Relaxed surfaces of CoPt3 (Pm-3m)

Miller indices refer to the conventional cell with roughly a = 3.8 Å. A slab's termination, or an adsorbate's site, needn't be the most stable one. Unless it was free, the lattice is the bulk crystal's, which may come from another functional.

A (111) slab (4 Co and 12 Pt atoms, net moment 12.4 μB), relaxed in r2SCAN:
16
Lattice="5.4741 0 0 2.7371 4.7407 0 0 0 20.9244" pbc="T T F"
Pt 1.386 0.8 7.132
Pt 4.088 0.8 7.132
Pt 2.737 3.14 7.132
Co 5.474 3.16 7.177
Co 2.737 1.58 9.282
Pt 5.474 1.576 9.37
Pt 4.102 3.953 9.37
Pt 6.846 3.953 9.37
Co 0 0 11.643
Pt 2.737 0.004 11.554
Pt 1.372 2.368 11.554
Pt 4.102 2.368 11.554
Co 5.474 3.16 13.747
Pt 1.351 0.78 13.792
Pt 4.123 0.78 13.792
Pt 2.737 3.181 13.792

A (111) slab with CH3 added as an adsorbate (1 C, 4 Co, 3 H and 12 Pt atoms, net moment 12.7 μB), relaxed in r2SCAN with the first 8 atoms held:
20
Lattice="5.4741 0 0 2.7371 4.7407 0 0 0 20.9244" pbc="T T F"
Pt 1.386 0.8 5.882
Pt 4.088 0.8 5.882
Pt 2.737 3.14 5.882
Co 5.474 3.16 5.927
Co 2.737 1.58 8.032
Pt 5.474 1.576 8.12
Pt 4.102 3.953 8.12
Pt 6.846 3.953 8.12
Pt 6.824 2.34 10.326
Pt 4.08 2.356 10.294
Pt 5.439 4.74 10.325
Co 8.203 4.736 10.38
Pt 4.13 0.776 12.523
Pt 2.736 3.191 12.522
Co 5.465 3.155 12.466
Pt 1.377 0.795 12.703
C 1.259 0.717 14.773
H 2.025 0.03 15.134
H 0.28 0.387 15.116
H 1.463 1.723 15.142
